Relaxed crystal structures

Cs2LiFeF6 (P-3m1), relaxed in HSE06:
{"group": "P-3m1", "cell": {"a": 6.335, "c": 5.143}, "sites": [["Cs", "2d", "1/3", "2/3", 0.725], ["Li", "1b", 0, 0, 0.5], ["Fe", "1a", 0, 0, 0], ["F", "6i", 0.1382, 0.8618, 0.2343]]}

CsLi2FeF6 (R-3m), relaxed in r2SCAN+U:
{"group": "R-3m", "cell": {"a": 5.753, "c": 15.079}, "sites": [["Cs", "3a", 0, 0, 0], ["Li", "6c", 0, 0, 0.2737], ["Fe", "3b", 0, 0, 0.5], ["F", "18h", 0.1571, 0.8429, 0.4239]]}

CsNa2FeF6 (R-3), relaxed in r2SCAN+U:
{"group": "R-3", "cell": {"a": 6.145, "c": 15.059}, "sites": [["Cs", "3a", 0, 0, 0], ["Na", "6c", 0, 0, 0.298], ["Fe", "3b", 0, 0, 0.5], ["F", "18f", 0.2013, 0.9179, 0.4221]]}

Cs2LiFeF6 (Pnnm), relaxed in r2SCAN+U:
{"group": "Pnnm", "cell": {"a": 5.104, "b": 10.861, "c": 6.24}, "sites": [["Cs", "4g", 0.7654, 0.334, 0], ["Li", "2d", 0, 0.5, 0.5], ["Fe", "2a", 0, 0, 0], ["F", "4g", 0.2372, 0.1398, 0], ["F", "8h", 0.2359, 0.9296, 0.2112]]}

CsK2FeF6 (F-43m), relaxed in r2SCAN+U:
{"group": "F-43m", "cell": {"a": 8.925}, "sites": [["Cs", "4c", 0.25, 0.25, 0.25], ["K", "4d", 0.75, 0.75, 0.75], ["K", "4a", 0, 0, 0], ["Fe", "4b", 0.5, 0.5, 0.5], ["F", "24f", 0.2823, 0, 0]]}

Cs2NaFeF6 (P-3m1), relaxed in r2SCAN+U:
{"group": "P-3m1", "cell": {"a": 6.286, "c": 5.613}, "sites": [["Cs", "2d", "1/3", "2/3", 0.7772], ["Na", "1b", 0, 0, 0.5], ["Fe", "1a", 0, 0, 0], ["F", "6i", 0.1432, 0.8568, 0.2078]]}
